Relaxed crystal structures

HfOS (P3m1), relaxed in r2SCAN+rVV10:
{"group": "P3m1", "cell": {"a": 3.423, "c": 4.982}, "sites": [["Hf", "1a", 0, 0, 0], ["S", "1b", "1/3", "2/3", 0.321], ["O", "1c", "2/3", "1/3", 0.854]]}

HfNCl (P3m1), relaxed in r2SCAN+rVV10:
{"group": "P3m1", "cell": {"a": 3.381, "c": 5.517}, "sites": [["Hf", "1a", 0, 0, 0], ["Cl", "1b", "1/3", "2/3", 0.3348], ["N", "1c", "2/3", "1/3", 0.886]]}

TaNS (P3m1), relaxed in r2SCAN+rVV10:
{"group": "P3m1", "cell": {"a": 3.257, "c": 5.383}, "sites": [["Ta", "1a", 0, 0, 0], ["S", "1b", "1/3", "2/3", 0.3087], ["N", "1c", "2/3", "1/3", 0.8588]]}

NbNS (P3m1), relaxed in r2SCAN+rVV10:
{"group": "P3m1", "cell": {"a": 3.268, "c": 5.355}, "sites": [["Nb", "1a", 0, 0, 0], ["S", "1b", "1/3", "2/3", 0.3125], ["N", "1c", "2/3", "1/3", 0.8616]]}

NbON (P3m1), relaxed in r2SCAN+rVV10:
{"group": "P3m1", "cell": {"a": 3.104, "c": 4.668}, "sites": [["Nb", "1a", 0, 0, 0], ["O", "1b", "1/3", "2/3", 0.2346], ["N", "1c", "2/3", "1/3", 0.8062]]}

TaNSe (P3m1), relaxed in r2SCAN+rVV10:
{"group": "P3m1", "cell": {"a": 3.305, "c": 5.597}, "sites": [["Ta", "1a", 0, 0, 0], ["Se", "1b", "1/3", "2/3", 0.3224], ["N", "1c", "2/3", "1/3", 0.8715]]}

TaCBr (P3m1), relaxed in r2SCAN+rVV10:
{"group": "P3m1", "cell": {"a": 3.359, "c": 5.785}, "sites": [["Ta", "1a", 0, 0, 0], ["Br", "1b", "1/3", "2/3", 0.3434], ["C", "1c", "2/3", "1/3", 0.884]]}

TaCBr (R-3m), no spin, relaxed in r2SCAN+rVV10:
{"group": "R-3m", "cell": {"a": 3.585, "c": 28.99}, "sites": [["Ta", "6c", 0, 0, 0.1245], ["C", "6c", 0, 0, 0.1973], ["Br", "6c", 0, 0, 0.3892]]}
